Relaxed structures from a DFT study of TiCl4 adsorbed on bare θ-TaN(0001), ending in Ta

They can include metastable forms and reference structures, such as a clean host or a free molecule. Learned potentials proposed many of the starting structures, and made any amorphous part.

A slab (Cl4N36Ta48Ti), relaxed in r2SCAN+rVV10 with the first 36 atoms held:
89
Lattice="10.1499 0 0 -5.0749 8.79 0 0 0 30" pbc="T T F"
Ta 0 0 5
Ta 5.075 0 5
Ta 2.537 1.465 5
Ta 7.612 1.465 5
Ta 0 2.93 5
Ta 5.075 2.93 5
Ta -2.537 4.395 5
Ta 2.537 4.395 5
Ta 0 5.86 5
Ta 5.075 5.86 5
Ta -2.537 7.325 5
Ta 2.537 7.325 5
N 3.383 0 6.44
N 8.458 0 6.44
N 0.846 1.465 6.44
N 5.921 1.465 6.44
N -1.692 2.93 6.44
N 3.383 2.93 6.44
N 0.846 4.395 6.44
N 5.921 4.395 6.44
N -1.692 5.86 6.44
N 3.383 5.86 6.44
N -4.229 7.325 6.44
N 0.846 7.325 6.44
Ta 0 0 7.88
Ta 5.075 0 7.88
Ta 2.537 1.465 7.88
Ta 7.612 1.465 7.88
Ta 0 2.93 7.88
Ta 5.075 2.93 7.88
Ta -2.537 4.395 7.88
Ta 2.537 4.395 7.88
Ta 0 5.86 7.88
Ta 5.075 5.86 7.88
Ta -2.537 7.325 7.88
Ta 2.537 7.325 7.88
N 3.385 -0.001 9.323
N 0.844 1.464 9.321
N 5.919 1.462 9.325
N -1.694 2.934 9.325
N 3.382 2.928 9.321
N 0.846 4.392 9.325
N 5.925 4.395 9.325
N -1.693 5.858 9.326
N 3.383 5.858 9.321
N 0.844 7.327 9.323
N 5.918 7.324 9.325
N 3.382 8.788 9.321
Ta 5.076 0.002 10.777
Ta 2.538 1.462 10.764
Ta 7.609 1.467 10.765
Ta -0.004 2.93 10.769
Ta 5.078 2.928 10.765
Ta -2.535 4.399 10.784
Ta 2.538 4.39 10.764
Ta 0.003 5.857 10.765
Ta 5.076 5.857 10.768
Ta -2.541 7.326 10.765
Ta 2.534 7.324 10.764
Ta 5.07 8.789 10.764
N 3.401 0.009 12.188
N 8.448 0.003 12.175
N 0.843 1.464 12.176
N 5.92 1.464 12.2
N 3.39 2.922 12.175
N 8.446 2.933 12.196
N 0.862 4.365 12.192
N 5.929 4.386 12.196
N -1.691 5.862 12.199
N 3.383 5.857 12.176
N 0.844 7.345 12.188
N 5.886 7.324 12.192
Ta 10.115 0.054 13.644
Ta 2.539 1.475 13.625
Ta 7.606 1.471 13.63
Ta -0.017 2.869 13.64
Ta 5.083 2.928 13.63
Ta 2.601 4.391 13.644
Ta 5.03 5.814 13.64
Ta 0.009 5.872 13.598
Ta -2.532 7.338 13.598
Ta 2.545 7.331 13.625
Ta 7.601 4.376 13.756
Ta -0.006 8.78 13.752
Cl 0.888 4.351 15.454
Cl 5.86 7.34 15.454
Ti -1.175 6.753 15.825
Cl -2.343 4.74 16.325
Cl -0.052 8.711 16.375

A slab (Cl4N36Ta48Ti), relaxed in r2SCAN+rVV10 with the first 36 atoms held:
89
Lattice="10.1499 0 0 -5.0749 8.79 0 0 0 30" pbc="T T F"
Ta 0 0 5
Ta 5.075 0 5
Ta 2.537 1.465 5
Ta 7.612 1.465 5
Ta 0 2.93 5
Ta 5.075 2.93 5
Ta -2.537 4.395 5
Ta 2.537 4.395 5
Ta 0 5.86 5
Ta 5.075 5.86 5
Ta -2.537 7.325 5
Ta 2.537 7.325 5
N 3.383 0 6.44
N 8.458 0 6.44
N 0.846 1.465 6.44
N 5.921 1.465 6.44
N -1.692 2.93 6.44
N 3.383 2.93 6.44
N 0.846 4.395 6.44
N 5.921 4.395 6.44
N -1.692 5.86 6.44
N 3.383 5.86 6.44
N -4.229 7.325 6.44
N 0.846 7.325 6.44
Ta 0 0 7.88
Ta 5.075 0 7.88
Ta 2.537 1.465 7.88
Ta 7.612 1.465 7.88
Ta 0 2.93 7.88
Ta 5.075 2.93 7.88
Ta -2.537 4.395 7.88
Ta 2.537 4.395 7.88
Ta 0 5.86 7.88
Ta 5.075 5.86 7.88
Ta -2.537 7.325 7.88
Ta 2.537 7.325 7.88
N 3.381 0 9.318
N 0.844 1.461 9.321
N 5.923 1.467 9.32
N 3.382 2.934 9.322
N 8.455 2.931 9.325
N 0.845 4.393 9.324
N 5.924 4.395 9.322
N -1.692 5.856 9.323
N 3.382 5.857 9.323
N -4.23 7.325 9.32
N 0.846 7.323 9.32
N 3.382 8.788 9.323
Ta 5.075 0 10.758
Ta 2.536 1.465 10.761
Ta 7.609 1.467 10.774
Ta -0.003 2.926 10.767
Ta 5.078 2.935 10.768
Ta 2.536 4.394 10.777
Ta 7.612 4.393 10.782
Ta -0.001 5.858 10.767
Ta 5.076 5.859 10.767
Ta -2.536 7.323 10.765
Ta 2.539 7.323 10.768
Ta 5.073 8.784 10.77
N 3.381 0.008 12.171
N 0.856 1.429 12.164
N 5.916 1.47 12.176
N 3.389 2.935 12.187
N 8.443 2.937 12.193
N 0.842 4.383 12.194
N 5.926 4.4 12.193
N -1.689 5.859 12.195
N 3.388 5.855 12.185
N -4.226 7.326 12.182
N 0.849 7.341 12.165
N 3.374 8.778 12.193
Ta 5.065 0.043 13.622
Ta 2.564 1.476 13.635
Ta 0.001 2.884 13.612
Ta 5.07 2.958 13.64
Ta -0.008 5.886 13.626
Ta 5.093 5.865 13.631
Ta 2.49 7.29 13.646
Ta -2.525 7.363 13.635
Ta 7.594 1.419 13.654
Ta 2.532 4.373 13.691
Ta -5.069 8.783 13.667
Ta -2.52 4.426 13.755
Cl 9.256 1.45 15.573
Cl 1.656 5.818 15.63
Ti -0.257 4.19 15.991
Cl 7.595 4.291 16.304
Cl 0.813 3.418 17.811

A slab (Cl4N36Ta48Ti), relaxed in r2SCAN+rVV10 with the first 36 atoms held:
89
Lattice="10.1499 0 0 -5.0749 8.79 0 0 0 30" pbc="T T F"
Ta 0 0 5
Ta 5.075 0 5
Ta 2.537 1.465 5
Ta 7.612 1.465 5
Ta 0 2.93 5
Ta 5.075 2.93 5
Ta -2.537 4.395 5
Ta 2.537 4.395 5
Ta 0 5.86 5
Ta 5.075 5.86 5
Ta -2.537 7.325 5
Ta 2.537 7.325 5
N 3.383 0 6.44
N 8.458 0 6.44
N 0.846 1.465 6.44
N 5.921 1.465 6.44
N -1.692 2.93 6.44
N 3.383 2.93 6.44
N 0.846 4.395 6.44
N 5.921 4.395 6.44
N -1.692 5.86 6.44
N 3.383 5.86 6.44
N -4.229 7.325 6.44
N 0.846 7.325 6.44
Ta 0 0 7.88
Ta 5.075 0 7.88
Ta 2.537 1.465 7.88
Ta 7.612 1.465 7.88
Ta 0 2.93 7.88
Ta 5.075 2.93 7.88
Ta -2.537 4.395 7.88
Ta 2.537 4.395 7.88
Ta 0 5.86 7.88
Ta 5.075 5.86 7.88
Ta -2.537 7.325 7.88
Ta 2.537 7.325 7.88
N 3.386 0.003 9.32
N 0.844 1.466 9.323
N 5.919 1.464 9.328
N 3.385 2.932 9.324
N 8.457 2.926 9.324
N 0.848 4.395 9.325
N 5.919 4.393 9.324
N -1.69 5.856 9.323
N 3.383 5.861 9.329
N 0.847 7.323 9.325
N 5.916 7.323 9.322
N 3.381 8.788 9.325
Ta -2.537 7.324 10.75
Ta 5.077 0.001 10.77
Ta 2.539 1.468 10.762
Ta 7.608 1.462 10.771
Ta 0.001 2.929 10.764
Ta 5.075 2.931 10.774
Ta 2.54 4.399 10.774
Ta 7.614 4.389 10.764
Ta 0.002 5.856 10.772
Ta 5.07 5.86 10.774
Ta 2.536 7.323 10.776
Ta 5.072 8.788 10.764
N 3.395 0.027 12.157
N 0.839 1.475 12.191
N 5.913 1.459 12.226
N -1.68 2.91 12.179
N 3.382 2.928 12.189
N 0.848 4.388 12.192
N 5.929 4.392 12.189
N -1.689 5.852 12.177
N 3.383 5.864 12.23
N 0.838 7.314 12.197
N 5.9 7.325 12.17
N 3.385 8.787 12.187
Ta -0.013 0.043 13.645
Ta 2.51 1.497 13.641
Ta -0.021 2.95 13.644
Ta 7.605 4.392 13.631
Ta -2.549 7.379 13.571
Ta 7.657 1.426 13.651
Ta 5.064 2.936 13.657
Ta 2.538 4.345 13.655
Ta -0.022 5.877 13.666
Ta 5.18 5.862 13.665
Ta 2.527 7.327 13.654
Ta -0.05 8.717 13.655
Cl 5.909 1.441 15.474
Cl 3.42 5.866 15.472
Cl -0.985 4.482 15.707
Ti -2.595 6.259 15.89
Cl -3.746 7.131 17.585

A slab (Cl4N36Ta48Ti, net moment 4.7 μB), relaxed in r2SCAN+rVV10 with the first 36 atoms held:
89
Lattice="10.1499 0 0 -5.0749 8.79 0 0 0 30" pbc="T T F"
Ta 0 0 5
Ta 5.075 0 5
Ta 2.537 1.465 5
Ta 7.612 1.465 5
Ta 0 2.93 5
Ta 5.075 2.93 5
Ta -2.537 4.395 5
Ta 2.537 4.395 5
Ta 0 5.86 5
Ta 5.075 5.86 5
Ta -2.537 7.325 5
Ta 2.537 7.325 5
N 3.383 0 6.44
N 8.458 0 6.44
N 0.846 1.465 6.44
N 5.921 1.465 6.44
N -1.692 2.93 6.44
N 3.383 2.93 6.44
N 0.846 4.395 6.44
N 5.921 4.395 6.44
N -1.692 5.86 6.44
N 3.383 5.86 6.44
N -4.229 7.325 6.44
N 0.846 7.325 6.44
Ta 0 0 7.88
Ta 5.075 0 7.88
Ta 2.537 1.465 7.88
Ta 7.612 1.465 7.88
Ta 0 2.93 7.88
Ta 5.075 2.93 7.88
Ta -2.537 4.395 7.88
Ta 2.537 4.395 7.88
Ta 0 5.86 7.88
Ta 5.075 5.86 7.88
Ta -2.537 7.325 7.88
Ta 2.537 7.325 7.88
N 8.459 0 9.324
N 0.842 1.462 9.322
N 5.917 1.467 9.322
N -1.692 2.933 9.321
N 3.384 2.928 9.324
N 0.846 4.394 9.321
N 5.921 4.395 9.326
N -1.692 5.86 9.328
N 3.382 5.859 9.324
N -4.229 7.323 9.326
N 0.846 7.324 9.321
N -1.692 8.786 9.321
Ta 5.073 0 10.762
Ta 2.536 1.461 10.763
Ta 7.611 1.467 10.763
Ta -0.002 2.929 10.763
Ta 5.072 2.93 10.773
Ta -2.535 4.398 10.776
Ta 2.538 4.391 10.768
Ta 0 5.86 10.767
Ta 5.073 5.859 10.767
Ta -2.535 7.321 10.776
Ta 2.538 7.327 10.768
Ta 5.073 8.788 10.773
N 3.388 0.001 12.177
N 8.454 0.013 12.188
N 0.839 1.456 12.183
N 5.914 1.47 12.184
N -1.685 2.924 12.177
N 3.378 2.914 12.188
N 0.857 4.383 12.181
N 5.917 4.399 12.2
N -1.681 5.859 12.208
N 3.352 5.858 12.168
N 0.857 7.332 12.181
N 5.917 7.318 12.201
Ta 5.09 0.028 13.628
Ta 2.522 1.402 13.63
Ta 7.599 1.525 13.63
Ta 0.015 2.901 13.631
Ta 0.094 5.859 13.631
Ta 5.026 5.86 13.615
Ta 10.142 0.005 13.677
Ta 5.067 2.924 13.678
Ta 2.517 4.359 13.66
Ta 7.62 4.369 13.662
Ta -2.53 7.349 13.664
Ta 2.518 7.359 13.658
Cl -1.564 5.859 15.544
Cl 4.195 4.269 15.665
Cl 4.201 7.439 15.659
Ti 6.192 5.843 15.995
Cl 6.229 5.848 18.252

A slab (Cl4N36Ta48Ti, net moment 0.4 μB), relaxed in rev-vdW-DF2 with the first 36 atoms held:
89
Lattice="10.1844 0 0 -5.0922 8.8199 0 0 0 30.102" pbc="T T F"
Ta 0 0 5.017
Ta 5.092 0 5.017
Ta 2.546 1.47 5.017
Ta 7.638 1.47 5.017
Ta 0 2.94 5.017
Ta 5.092 2.94 5.017
Ta -2.546 4.41 5.017
Ta 2.546 4.41 5.017
Ta 0 5.88 5.017
Ta 5.092 5.88 5.017
Ta -2.546 7.35 5.017
Ta 2.546 7.35 5.017
N 3.394 0 6.462
N 8.487 0 6.462
N 0.849 1.47 6.462
N 5.941 1.47 6.462
N -1.698 2.94 6.462
N 3.395 2.94 6.462
N 0.849 4.41 6.462
N 5.941 4.41 6.462
N -1.698 5.88 6.462
N 3.394 5.88 6.462
N -4.243 7.35 6.462
N 0.849 7.35 6.462
Ta 0 0 7.907
Ta 5.092 0 7.907
Ta 2.546 1.47 7.907
Ta 7.638 1.47 7.907
Ta 0 2.94 7.907
Ta 5.092 2.94 7.907
Ta -2.546 4.41 7.907
Ta 2.546 4.41 7.907
Ta 0 5.88 7.907
Ta 5.092 5.88 7.907
Ta -2.546 7.35 7.907
Ta 2.546 7.35 7.907
N 8.488 0.001 9.356
N 0.845 1.467 9.355
N 5.938 1.472 9.355
N -1.698 2.943 9.354
N 3.396 2.938 9.356
N 0.849 4.41 9.353
N 5.942 4.41 9.358
N -1.697 5.88 9.36
N 3.394 5.879 9.356
N -4.243 7.348 9.358
N 0.849 7.349 9.353
N -1.698 8.817 9.353
Ta 5.09 0 10.8
Ta 2.544 1.466 10.8
Ta 7.637 1.472 10.8
Ta -0.002 2.939 10.8
Ta 5.09 2.94 10.809
Ta -2.543 4.413 10.812
Ta 2.546 4.406 10.804
Ta 0 5.88 10.803
Ta 5.09 5.879 10.802
Ta -2.543 7.347 10.812
Ta 2.546 7.353 10.803
Ta 5.091 8.818 10.809
N 3.401 0.003 12.219
N 8.482 0.012 12.23
N 0.842 1.46 12.224
N 5.934 1.477 12.225
N -1.69 2.934 12.219
N 3.39 2.925 12.229
N 0.859 4.399 12.223
N 5.94 4.415 12.241
N -1.687 5.879 12.244
N 3.359 5.878 12.212
N 5.941 7.343 12.241
N 0.86 7.358 12.224
Ta 5.051 5.88 13.649
Ta -0.006 0.011 13.719
Ta 5.105 0.029 13.672
Ta 2.534 1.411 13.677
Ta 7.629 1.527 13.677
Ta 0.012 2.91 13.675
Ta 5.088 2.928 13.721
Ta 2.519 4.378 13.699
Ta 7.646 4.387 13.707
Ta 0.085 5.879 13.674
Ta -2.538 7.37 13.709
Ta 2.521 7.381 13.698
Cl -1.567 5.879 15.594
Cl 4.227 4.305 15.696
Cl 4.232 7.447 15.692
Ti 6.218 5.864 16.028
Cl 6.357 5.893 18.282

A slab (Cl4N36Ta48Ti), relaxed in vdW-DF2 with the first 36 atoms held:
89
Lattice="10.427 0 0 -5.2135 9.03 0 0 0 30.819" pbc="T T F"
Ta 0 0 5.137
Ta 5.214 0 5.137
Ta 2.606 1.505 5.137
Ta 7.82 1.505 5.137
Ta 0 3.01 5.137
Ta 5.214 3.01 5.137
Ta -2.606 4.515 5.137
Ta 2.606 4.515 5.137
Ta 0 6.02 5.137
Ta 5.213 6.02 5.137
Ta -2.606 7.525 5.137
Ta 2.606 7.525 5.137
N 3.475 0 6.616
N 8.689 0 6.616
N 0.869 1.505 6.616
N 6.083 1.505 6.616
N -1.738 3.01 6.616
N 3.475 3.01 6.616
N 0.869 4.515 6.616
N 6.083 4.515 6.616
N -1.738 6.02 6.616
N 3.475 6.02 6.616
N -4.345 7.525 6.616
N 0.869 7.525 6.616
Ta 0 0 8.095
Ta 5.214 0 8.095
Ta 2.606 1.505 8.095
Ta 7.82 1.505 8.095
Ta 0 3.01 8.095
Ta 5.214 3.01 8.095
Ta -2.606 4.515 8.095
Ta 2.606 4.515 8.095
Ta 0 6.02 8.095
Ta 5.213 6.02 8.095
Ta -2.606 7.525 8.095
Ta 2.606 7.525 8.095
N 8.688 0 9.578
N 0.865 1.504 9.574
N 6.08 1.506 9.576
N -1.74 3.012 9.576
N 3.478 3.009 9.574
N 0.867 4.515 9.571
N 6.082 4.517 9.585
N -1.739 6.017 9.58
N 3.479 6.02 9.578
N 0.87 7.523 9.574
N 6.082 7.522 9.579
N -1.738 9.027 9.571
Ta 10.426 0 11.064
Ta 2.607 1.505 11.052
Ta 7.816 1.501 11.062
Ta -0.006 3.013 11.057
Ta 5.212 3.011 11.07
Ta -2.607 4.519 11.077
Ta 2.611 4.516 11.053
Ta -0.003 6.018 11.058
Ta 5.217 6.019 11.082
Ta -2.606 7.523 11.063
Ta 2.61 7.524 11.064
Ta -0.002 9.029 11.055
N 8.689 0 12.519
N 0.868 1.502 12.502
N 6.073 1.503 12.5
N 3.472 3.003 12.502
N 8.687 2.993 12.499
N 0.878 4.51 12.493
N -1.726 6.03 12.534
N 3.46 6.013 12.502
N -4.333 7.543 12.509
N 0.876 7.525 12.502
N -1.742 9.028 12.495
N 6.065 4.509 12.56
Ta 5.239 0.007 13.992
Ta 2.6 1.461 13.994
Ta 7.809 1.583 14.009
Ta 0.031 2.972 14.008
Ta 2.579 4.497 13.991
Ta 7.791 4.476 14.042
Ta 0.094 6.008 14.009
Ta 2.58 7.528 14.034
Ta -2.618 7.578 14.016
Ta -5.18 9.019 14.037
Ta 5.167 2.973 14.094
Ta 5.168 6.016 14.074
Cl -1.59 6.083 15.917
Cl 4.223 7.722 16.024
Ti 6.15 4.651 16.437
Cl 5.002 2.683 16.754
Cl 6.341 6.016 18.259

A slab (Cl4N36Ta48Ti), relaxed in rev-vdW-DF2 with the first 36 atoms held:
89
Lattice="10.1844 0 0 -5.0922 8.8199 0 0 0 30.102" pbc="T T F"
Ta 0 0 5.017
Ta 5.092 0 5.017
Ta 2.546 1.47 5.017
Ta 7.638 1.47 5.017
Ta 0 2.94 5.017
Ta 5.092 2.94 5.017
Ta -2.546 4.41 5.017
Ta 2.546 4.41 5.017
Ta 0 5.88 5.017
Ta 5.092 5.88 5.017
Ta -2.546 7.35 5.017
Ta 2.546 7.35 5.017
N 3.394 0 6.462
N 8.487 0 6.462
N 0.849 1.47 6.462
N 5.941 1.47 6.462
N -1.698 2.94 6.462
N 3.395 2.94 6.462
N 0.849 4.41 6.462
N 5.941 4.41 6.462
N -1.698 5.88 6.462
N 3.394 5.88 6.462
N -4.243 7.35 6.462
N 0.849 7.35 6.462
Ta 0 0 7.907
Ta 5.092 0 7.907
Ta 2.546 1.47 7.907
Ta 7.638 1.47 7.907
Ta 0 2.94 7.907
Ta 5.092 2.94 7.907
Ta -2.546 4.41 7.907
Ta 2.546 4.41 7.907
Ta 0 5.88 7.907
Ta 5.092 5.88 7.907
Ta -2.546 7.35 7.907
Ta 2.546 7.35 7.907
N 8.488 0.001 9.357
N 0.842 1.469 9.358
N 5.942 1.472 9.354
N -1.698 2.942 9.362
N 3.395 2.942 9.353
N 0.848 4.408 9.356
N 5.945 4.412 9.357
N -1.697 5.876 9.358
N 3.396 5.879 9.36
N 0.85 7.346 9.352
N 5.938 7.351 9.36
N -1.699 8.819 9.352
Ta 10.181 -0.001 10.816
Ta 2.54 1.474 10.794
Ta 7.638 1.471 10.806
Ta -0.004 2.937 10.812
Ta 5.096 2.945 10.799
Ta -2.541 4.407 10.818
Ta 2.549 4.409 10.803
Ta -0.001 5.875 10.802
Ta 5.091 5.881 10.809
Ta -2.545 7.349 10.798
Ta 2.546 7.349 10.801
Ta -0.001 8.818 10.789
N 3.402 0.031 12.204
N 0.847 1.463 12.233
N 5.934 1.466 12.215
N 3.396 2.933 12.224
N 0.847 4.403 12.234
N 5.96 4.401 12.234
N -1.686 5.865 12.231
N 3.365 5.878 12.237
N 0.848 7.352 12.217
N 3.394 8.817 12.235
N 8.483 2.937 12.273
N -4.245 7.363 12.25
Ta 5.118 0.023 13.658
Ta 7.618 1.409 13.69
Ta 2.563 1.462 13.67
Ta 0.04 2.941 13.697
Ta 5.067 2.908 13.671
Ta 2.497 4.352 13.698
Ta 7.589 4.445 13.739
Ta 0.03 5.898 13.68
Ta 5.099 5.871 13.675
Ta -2.519 7.413 13.654
Ta 2.506 7.375 13.678
Ta 0.019 0.008 13.771
Cl 8.464 2.86 15.53
Cl 3.355 5.857 15.537
Cl -1.648 6.07 15.665
Ti -3.957 6.905 15.85
Cl 5.008 8.782 16.385

A slab (Cl4N36Ta48Ti), relaxed in vdW-DF2 with the first 36 atoms held:
89
Lattice="10.427 0 0 -5.2135 9.03 0 0 0 30.819" pbc="T T F"
Ta 0 0 5.137
Ta 5.214 0 5.137
Ta 2.606 1.505 5.137
Ta 7.82 1.505 5.137
Ta 0 3.01 5.137
Ta 5.214 3.01 5.137
Ta -2.606 4.515 5.137
Ta 2.606 4.515 5.137
Ta 0 6.02 5.137
Ta 5.213 6.02 5.137
Ta -2.606 7.525 5.137
Ta 2.606 7.525 5.137
N 3.475 0 6.616
N 8.689 0 6.616
N 0.869 1.505 6.616
N 6.083 1.505 6.616
N -1.738 3.01 6.616
N 3.475 3.01 6.616
N 0.869 4.515 6.616
N 6.083 4.515 6.616
N -1.738 6.02 6.616
N 3.475 6.02 6.616
N -4.345 7.525 6.616
N 0.869 7.525 6.616
Ta 0 0 8.095
Ta 5.214 0 8.095
Ta 2.606 1.505 8.095
Ta 7.82 1.505 8.095
Ta 0 3.01 8.095
Ta 5.214 3.01 8.095
Ta -2.606 4.515 8.095
Ta 2.606 4.515 8.095
Ta 0 6.02 8.095
Ta 5.213 6.02 8.095
Ta -2.606 7.525 8.095
Ta 2.606 7.525 8.095
N 8.69 0 9.579
N 0.862 1.504 9.58
N 6.083 1.507 9.576
N -1.738 3.011 9.585
N 3.476 3.012 9.575
N 0.868 4.514 9.579
N 6.086 4.517 9.58
N -1.738 6.016 9.581
N 3.478 6.019 9.583
N 0.87 7.52 9.574
N 6.079 7.526 9.584
N -1.74 9.029 9.573
Ta 2.599 1.508 11.05
Ta -0.002 9.027 11.044
Ta 7.819 1.506 11.064
Ta -0.005 3.006 11.07
Ta 5.218 3.016 11.055
Ta -2.601 4.513 11.076
Ta 2.611 4.516 11.062
Ta -0.002 6.014 11.061
Ta 5.212 6.024 11.072
Ta -2.607 7.524 11.058
Ta 2.608 7.522 11.061
Ta 5.209 9.029 11.078
N 3.477 0.028 12.487
N 0.866 1.5 12.517
N 6.075 1.497 12.495
N 3.476 3.003 12.505
N 0.87 4.507 12.52
N 6.109 4.511 12.519
N -1.729 6.007 12.514
N 3.449 6.019 12.529
N -4.342 7.54 12.547
N 0.87 7.525 12.501
N 3.467 9.028 12.521
N 8.684 3.005 12.562
Ta 5.24 0.027 13.982
Ta 7.797 1.428 14.022
Ta 2.627 1.505 13.991
Ta 0.049 3.014 14.03
Ta 5.182 2.969 13.997
Ta 2.548 4.447 14.03
Ta 0.028 6.04 14.014
Ta 5.237 6.004 14.027
Ta -2.57 7.598 13.998
Ta 2.558 7.56 14.01
Ta 0.029 0.011 14.11
Ta 7.754 4.544 14.063
Cl 8.665 2.932 15.926
Cl 3.398 5.986 15.943
Cl -1.668 6.29 16.189
Ti -4.029 7.071 16.249
Cl 5.164 8.978 16.837
